Relaxed structures: P42/mnm TiO2(110) on P42/m PdS(110)

3 cells of TiO2(110) on 1 of PdS(110), with [1-10] along [001]; the film is strained by +2.8% and +2.0% in the plane and −0.9% along its normal. The learned potential PET-MAD placed the film on the substrate, for up to three pairs of terminations. DFT then relaxed up to 6 Å on each side of the interface, with the rest of the substrate held and the rest of the film rigid, and the same atoms of each slab alone.

The strained slab of P42/mnm TiO2(110) alone (72 O and 36 Ti atoms), relaxed in r2SCAN+rVV10:
108
Lattice="6.6154 0 0 0 9.1186 0 0 0 32" pbc="T T F"
O 1.437 0.892 6.763
O 1.433 3.931 6.763
O 1.433 6.971 6.763
Ti 1.429 2.374 7.79
O 5.971 2.418 7.839
Ti 1.395 5.413 7.791
O 5.97 5.459 7.837
Ti 1.431 8.453 7.79
O 5.97 8.503 7.839
O 3.508 2.424 7.856
O 3.508 5.461 7.859
O 3.507 8.497 7.856
Ti 4.76 0.919 8.136
Ti 4.717 3.959 8.137
Ti 4.723 6.999 8.136
O 1.429 0.939 9.259
O 1.427 3.979 9.259
O 1.426 7.018 9.259
O 4.769 0.923 9.934
O 4.762 3.962 9.934
O 4.763 7.002 9.934
Ti 1.595 0.927 11.097
Ti 1.594 3.966 11.097
Ti 1.593 7.006 11.097
O 0.125 2.449 11.203
O 2.746 2.448 11.177
O 0.124 5.488 11.203
O 2.745 5.488 11.177
O 0.125 8.527 11.204
O 2.746 8.527 11.176
Ti 4.939 2.449 11.276
Ti 4.937 5.488 11.276
Ti 4.938 8.528 11.276
O 4.757 0.929 12.435
O 4.757 3.968 12.435
O 4.757 7.008 12.435
O 1.454 0.929 13.142
O 1.454 3.969 13.142
O 1.454 7.008 13.142
Ti 4.843 1.027 14.391
O 3.453 2.426 14.399
Ti 1.577 2.48 14.393
O 6.022 2.464 14.391
Ti 4.843 4.066 14.391
Ti 1.577 5.519 14.393
O 3.453 5.465 14.399
O 6.022 5.504 14.391
Ti 4.843 7.106 14.391
O 3.453 8.505 14.399
O 6.022 8.543 14.391
Ti 1.577 8.559 14.393
O 1.449 0.929 15.649
O 1.449 3.968 15.649
O 1.449 7.008 15.649
O 4.761 0.929 16.357
O 4.761 3.969 16.357
O 4.761 7.008 16.357
Ti 1.535 1.027 17.605
O 0.145 2.426 17.613
O 2.714 2.464 17.606
Ti 4.885 2.48 17.607
Ti 1.535 4.066 17.605
O 0.145 5.465 17.613
O 2.714 5.504 17.606
Ti 4.885 5.519 17.607
Ti 1.535 7.106 17.605
O 0.145 8.505 17.613
O 2.714 8.543 17.606
Ti 4.885 8.559 17.607
O 4.757 0.929 18.864
O 4.757 3.968 18.864
O 4.757 7.008 18.864
O 1.454 0.929 19.571
O 1.454 3.969 19.571
O 1.454 7.008 19.571
Ti 1.638 2.449 20.721
Ti 1.638 5.488 20.721
Ti 1.638 8.528 20.721
O 3.433 2.442 20.81
O 6.059 2.45 20.832
O 3.433 5.481 20.81
O 6.059 5.49 20.832
O 3.433 8.521 20.81
O 6.059 8.53 20.832
Ti 4.908 0.949 20.911
Ti 4.908 3.988 20.911
Ti 4.908 7.028 20.911
O 1.46 0.936 22.066
O 1.46 3.975 22.066
O 1.46 7.015 22.066
O 4.735 0.917 22.747
O 4.735 3.957 22.747
O 4.735 6.996 22.747
Ti 1.429 0.946 23.858
Ti 1.429 3.985 23.858
Ti 1.429 7.025 23.858
O 0.206 2.457 24.143
O 0.206 5.497 24.143
O 0.206 8.536 24.143
O 2.672 2.46 24.163
Ti 4.725 2.495 24.215
O 2.672 5.5 24.163
Ti 4.725 5.535 24.215
O 2.672 8.539 24.163
Ti 4.725 8.574 24.215
O 4.748 0.948 25.244
O 4.748 3.987 25.244
O 4.748 7.027 25.244
